Relaxed structures: Cmcm TaB(010) on Immm Ti3B4(001)

1 cell of TaB(010) on 1 of Ti3B4(001), with [001] along [100]; the film is strained by −0.6% and −3.7% in the plane and +1.4% along its normal. The learned potential PET-MAD placed the film on the substrate, for up to three pairs of terminations. DFT then relaxed up to 6 Å on each side of the interface, with the rest of the substrate held and the rest of the film rigid, and the same atoms of each slab alone.

The interface (14 B, 6 Ta and 6 Ti atoms), relaxed in r2SCAN+rVV10:
26
Lattice="3.0333 0 0 0 3.254 0 0 0 38.4" pbc="T T F"
Ti 3.031 1.63 6.767
B 1.515 0.001 7.425
B 3.031 0 8.357
Ti 1.515 1.627 9.227
B 3.032 0.001 10.125
B 1.515 0.001 11.039
Ti 0 1.627 11.756
Ti 1.517 0 13.53
B 0 1.627 14.265
B 1.517 1.627 15.189
Ti 0 0 16.07
B 1.517 1.627 16.947
B 0 1.627 17.871
Ti 1.517 0 18.597
Ta 0.001 1.627 20.392
B 1.517 0.001 21.17
B 0.001 0.001 22.175
Ta 1.518 1.627 22.968
Ta 0.001 0.001 24.805
B 1.518 1.628 25.574
B 0.001 1.628 26.591
Ta 1.518 0.001 27.347
Ta 0.001 1.626 29.174
B 1.516 3.254 29.964
B 3.032 3.252 30.909
Ta 1.514 1.628 31.72

The slab of Immm Ti3B4(001) alone (8 B and 6 Ti atoms), relaxed in r2SCAN+rVV10:
14
Lattice="3.0333 0 0 0 3.254 0 0 0 25.6" pbc="T T F"
Ti 3.031 1.63 6.921
B 1.515 0.001 7.578
B 3.031 0 8.51
Ti 1.515 1.627 9.381
B 3.032 0.001 10.279
B 1.515 0.001 11.193
Ti 0 1.627 11.91
Ti 1.517 0 13.684
B 0 1.627 14.4
B 1.517 1.627 15.32
Ti 0 0 16.213
B 1.517 1.627 17.092
B 0 1.627 17.994
Ti 1.517 0 18.684

The strained slab of Cmcm TaB(010) alone (6 B and 6 Ta atoms), relaxed in r2SCAN+rVV10:
12
Lattice="3.0333 0 0 0 3.254 0 0 0 25.6" pbc="T T F"
Ta 0.006 1.63 7.12
B 1.523 0.003 7.907
B 0.007 0.003 8.85
Ta 1.523 1.63 9.664
Ta 0.007 0.003 11.544
B 1.523 1.63 12.294
B 0.007 1.63 13.312
Ta 1.524 0.003 14.068
Ta 0.007 1.628 15.894
B 1.522 0.001 16.684
B 0.004 0 17.63
Ta 1.52 1.63 18.44
